Relaxed surfaces of NiZnCu4 (Cmmm)

Miller indices refer to the conventional cell with roughly a = 3.6 Å, b = 10.8 Å, c = 3.6 Å. A slab's termination, or an adsorbate's site, needn't be the most stable one. Unless it was free, the lattice is the bulk crystal's, which may come from another functional.

A (131) slab (16 Cu, 4 Ni and 4 Zn atoms), relaxed in RPBE:
24
Lattice="5.1715 0 0 -1.2504 6.7925 0 0 0 20.5232" pbc="T T F"
Zn 2.625 2.949 7.004
Cu 1.313 0.691 7.099
Cu 3.918 0.685 7.103
Cu 1.342 5.207 7.109
Cu 3.943 5.211 7.072
Ni 0.04 2.952 7.202
Zn 0.027 1.469 9.24
Ni 2.61 1.483 9.191
Cu 1.341 3.732 9.219
Cu 3.907 3.75 9.215
Cu 0.048 5.99 9.185
Cu 2.646 6.003 9.195
Zn 2.587 0.007 11.283
Cu 1.315 2.278 11.338
Cu 3.889 2.266 11.328
Cu 0.022 4.537 11.304
Cu 2.628 4.519 11.309
Ni -1.246 6.786 11.332
Ni 1.323 5.317 13.321
Cu 1.301 0.785 13.424
Cu 3.867 0.791 13.42
Cu 0.022 3.062 13.414
Cu 2.592 3.058 13.451
Zn 3.91 5.32 13.52

A (131) slab with H added as an adsorbate (16 Cu, 1 H, 4 Ni and 4 Zn atoms), relaxed in RPBE with the first 12 atoms held:
25
Lattice="5.1715 0 0 -1.2504 6.7925 0 0 0 20.5232" pbc="T T F"
Cu 1.313 0.691 5.849
Zn 2.625 2.949 5.754
Cu 3.943 5.211 5.822
Cu 3.918 0.685 5.853
Cu 1.342 5.207 5.859
Ni 0.04 2.952 5.952
Ni 2.61 1.483 7.941
Cu 0.048 5.99 7.935
Cu 2.646 6.003 7.945
Zn 0.027 1.469 7.99
Cu 1.341 3.732 7.969
Cu 3.907 3.75 7.965
Zn 2.589 0.007 10.015
Ni 0.007 0.005 10.09
Cu 1.322 2.275 10.095
Cu 3.886 2.258 10.083
Cu 0.032 4.545 10.055
Cu 2.628 4.531 10.057
Cu 0.026 3.055 12.147
Ni 1.326 5.353 12.115
Cu 1.302 0.787 12.207
Cu 3.87 0.796 12.206
Cu 2.592 3.093 12.184
Zn 3.919 5.314 12.245
H 1.338 6.694 13.091

A (131) slab with H added as an adsorbate (16 Cu, 1 H, 4 Ni and 4 Zn atoms), relaxed in RPBE with the first 12 atoms held:
25
Lattice="5.1715 0 0 -1.2504 6.7925 0 0 0 20.5232" pbc="T T F"
Cu 1.313 0.691 5.849
Zn 2.625 2.949 5.754
Cu 3.943 5.211 5.822
Cu 3.918 0.685 5.853
Cu 1.342 5.207 5.859
Ni 0.04 2.952 5.952
Ni 2.61 1.483 7.941
Cu 0.048 5.99 7.935
Cu 2.646 6.003 7.945
Zn 0.027 1.469 7.99
Cu 1.341 3.732 7.969
Cu 3.907 3.75 7.965
Zn 2.592 0.007 10.036
Cu 0.018 4.542 10.041
Cu 1.314 2.279 10.071
Cu 3.888 2.29 10.107
Cu 2.624 4.525 10.054
Ni -1.244 6.783 10.078
Ni 1.302 5.309 12.121
Cu 1.293 0.774 12.153
Cu 3.852 0.813 12.164
Cu -0.002 3.068 12.193
Cu 2.576 3.064 12.243
Zn 3.886 5.35 12.257
H 1.253 3.964 13.074
